Relaxed surfaces of BaAlSiH (P3m1)

Miller indices refer to the conventional cell with roughly a = 4.3 Å, c = 5.2 Å. A slab's termination, or an adsorbate's site, needn't be the most stable one. Unless it was free, the lattice is the bulk crystal's, which may come from another functional.

A (0001) slab (6 Al, 6 Ba, 6 H and 6 Si atoms), relaxed in r2SCAN with the first 12 atoms held:
24
Lattice="4.3179 0 0 0 7.4789 0 0 0 31.5728" pbc="T T F"
Ba 0 0 13.158
Ba 2.159 3.739 13.158
H 0 2.493 13.861
H 2.159 6.232 13.861
Al 0 2.493 15.587
Al 2.159 6.232 15.587
Si 2.159 1.246 16.007
Si 0 4.986 16.007
Ba 0 0 18.415
Ba 2.159 3.739 18.415
H 0 2.493 19.119
H 2.159 6.232 19.119
Ba 0 7.451 8.295
H 0 2.484 8.445
H 2.159 6.184 8.609
Al 0 2.614 10.129
Al 2.159 6.15 10.377
Si 2.159 1.232 10.727
Si 0 5.011 10.895
Al 0 2.43 20.818
Al 2.159 6.281 20.869
Si 2.159 1.242 21.316
Si 0 4.981 21.322
Ba 2.159 3.723 23.263

A (01-11) slab (10 Al, 10 Ba, 10 H and 10 Si atoms), relaxed in r2SCAN with the first 16 atoms held:
40
Lattice="4.3179 0 0 0 12.9036 0 0 0 31.0364" pbc="T T F"
Al 0 0.574 12.994
Al 2.159 7.026 12.994
Ba 0 4.323 13.387
Ba 2.159 10.775 13.387
Si 2.159 1.638 13.767
Si 0 8.09 13.767
H 2.159 5.619 13.995
H 0 12.071 13.995
Al 2.159 2.741 16.041
Al 0 9.193 16.041
Ba 0 0.038 16.434
Ba 2.159 6.49 16.434
Si 0 3.806 16.814
Si 2.159 10.257 16.814
H 2.159 1.334 17.042
H 0 7.786 17.042
H 2.159 12.689 8.389
H 2.159 10.05 9.218
Al 2.159 11.68 9.683
Al 0 4.945 10.008
Ba 2.159 2.037 10.212
Ba 0 8.588 10.295
Si 2.159 5.982 10.653
H 0 3.397 10.802
Si 0 12.106 10.913
Al 0 4.97 19.106
Al 2.159 11.388 19.094
Ba 2.159 2.308 19.425
Ba 0 8.682 19.48
Si 2.159 6.029 19.858
Si 0 12.413 19.891
H 0 3.57 20.12
H 2.159 10.011 20.127
Al 0 0.941 21.926
Al 2.159 7.237 22.177
Ba 0 4.536 22.61
Ba 2.159 10.965 22.568
Si 0 8.418 22.73
Si 2.159 1.769 22.803
H 2.159 5.859 23.167

A (11-22) slab (7 Al, 7 Ba, 7 H and 7 Si atoms), relaxed in r2SCAN with the first 12 atoms held:
28
Lattice="6.8034 0 0 0 7.4789 0 0 0 27.1724" pbc="T T F"
H 4.596 4.986 11.237
Al 5.93 4.986 12.332
Ba 2.682 3.739 12.459
Si 6.254 2.493 12.599
H 3.225 1.246 12.905
Al 4.559 1.246 14.001
Ba 1.311 0 14.127
Si 4.884 6.232 14.267
H 1.855 4.986 14.574
Al 3.189 4.986 15.669
Ba 6.745 3.739 15.795
Si 3.513 2.493 15.936
H 0.58 5.059 7.917
Ba 5.324 3.599 9.048
Si 2.282 2.458 9.302
Al 1.466 4.726 9.271
H 5.983 1.263 9.545
Al 0.524 1.28 10.601
Ba 4.086 0.055 10.81
Si 0.855 6.281 11.057
H 0.477 1.238 16.25
Al 1.782 1.304 17.378
Ba 5.34 0.056 17.481
Si 2.133 6.269 17.632
Al 0.592 4.866 18.916
Si 0.385 2.521 19.096
Ba 3.882 3.665 19.164
H 5.947 5.621 19.344

A (11-20) slab (7 Al, 7 Ba, 7 H and 7 Si atoms), relaxed in r2SCAN:
28
Lattice="5.2576 0 0 0 7.4789 0 0 0 28.7538" pbc="T T F"
H 2.196 5.778 6.741
Ba 5.203 0.21 7.64
Si 2.608 2.385 7.828
Al 2.461 4.769 8.026
H 0.561 1.137 9.967
Al 2.322 1.235 10.018
Si 2.664 6.177 10.016
Ba 5.107 3.625 10.08
Si 2.689 2.405 12.223
H 0.583 4.926 12.187
Al 2.313 4.911 12.213
Ba 5.115 7.413 12.185
H 0.557 1.154 14.377
Al 2.287 1.166 14.377
Ba 5.12 3.665 14.377
Si 2.724 6.155 14.377
Si 2.689 2.405 16.53
Al 2.313 4.911 16.541
H 0.583 4.926 16.566
Ba 5.115 7.413 16.569
Al 2.322 1.235 18.736
Ba 5.107 3.625 18.674
Si 2.664 6.177 18.737
H 0.561 1.137 18.787
Al 2.461 4.769 20.728
Si 2.608 2.385 20.926
Ba 5.203 0.21 21.114
H 2.196 5.778 22.013

A (01-12) slab (7 Al, 7 Ba, 7 H and 7 Si atoms), relaxed in r2SCAN with the first 12 atoms held:
28
Lattice="4.3179 0 0 0 9.142 0 0 0 30.1155" pbc="T T F"
Al 2.159 8.527 12.201
Si 0 0.646 12.575
Ba 0 6.11 13.472
H 2.159 7.534 13.613
Al 0 2.444 14.352
Si 2.159 3.705 14.725
Ba 2.159 0.027 15.623
H 0 1.452 15.764
Al 2.159 5.503 16.502
Si 0 6.765 16.876
Ba 0 3.086 17.773
H 2.159 4.511 17.914
H 2.159 0.948 7.575
Al 2.159 2.585 7.935
Si 0 3.41 8.599
Ba 0 9.015 9.171
Al 0 5.472 10.027
Si 2.159 6.76 10.352
Ba 2.159 3.063 11.46
H 0 4.532 11.485
Al 0 8.554 18.65
Si 2.159 0.685 19.057
Ba 2.159 6.128 19.889
H 0 7.636 20.159
Al 2.159 2.676 20.771
Si 0 3.864 21.043
Ba 0 0.464 21.839
H 2.159 1.607 22.176

A (01-11) slab (5 Al, 5 Ba, 5 H and 5 Si atoms), relaxed in r2SCAN with the first 4 atoms held:
20
Lattice="4.3179 0 0 -2.159 6.4518 0 0 0 28.9896" pbc="T T F"
Al 0 0.574 13.995
Ba 0 4.323 14.387
Si 2.159 1.638 14.767
H 2.159 5.619 14.995
Al 2.159 2.741 8.029
Ba 2.159 6.383 8.264
Si 0 3.736 8.638
H 2.159 1.198 8.802
Al 0 4.86 10.943
Ba 2.159 2.108 11.412
Si 2.159 5.917 11.684
H 0 3.439 11.899
Al 2.159 2.78 17.058
Ba 0 0.065 17.438
Si 0 3.856 17.785
H 2.159 1.394 18.07
Al 0 5.018 20.122
Ba 2.159 2.361 20.529
Si 2.159 6.18 20.669
H 0 3.646 21.109

A (12-32) slab (9 Al, 9 Ba, 9 H and 9 Si atoms), relaxed in r2SCAN with the first 14 atoms held:
36
Lattice="6.8034 0 0 1.3226 10.0235 0 0 0 26.922" pbc="T T F"
Ba 1.359 1.673 11.553
H 4.596 9.953 11.635
Al 3.237 4.56 12.062
Si 4.931 2.696 12.278
Ba 6.792 5.574 12.798
H 1.903 3.831 12.879
Al 1.867 8.461 13.307
Si 3.561 6.597 13.523
Ba 5.422 9.475 14.043
H 7.336 7.732 14.124
Al 5.977 2.338 14.552
Si 0.868 0.475 14.768
Ba 2.729 3.352 15.287
H 4.643 1.609 15.369
H 0.706 3.012 7.308
H 4.601 10.011 7.752
Al 1.976 2.985 8.328
H 6.066 6.599 8.642
Si 3.431 1.154 8.696
Ba 5.425 3.846 8.993
Al 7.391 6.823 9.633
Si 2.083 4.895 9.817
Ba 3.979 7.897 10.199
Al 4.611 0.678 10.832
Si 7.544 8.781 11.016
Al 4.647 6.343 15.773
Si 6.251 4.37 16.031
H 3.313 5.573 16.6
Ba 1.39 7.349 16.595
Al 2.006 0.126 17.116
Si 5.024 8.292 17.25
Ba 5.514 1.118 17.836
H 1.987 9.515 17.923
Al 0.839 4.08 18.11
Si 2.391 2.288 18.445
Ba 4.286 5.225 18.903
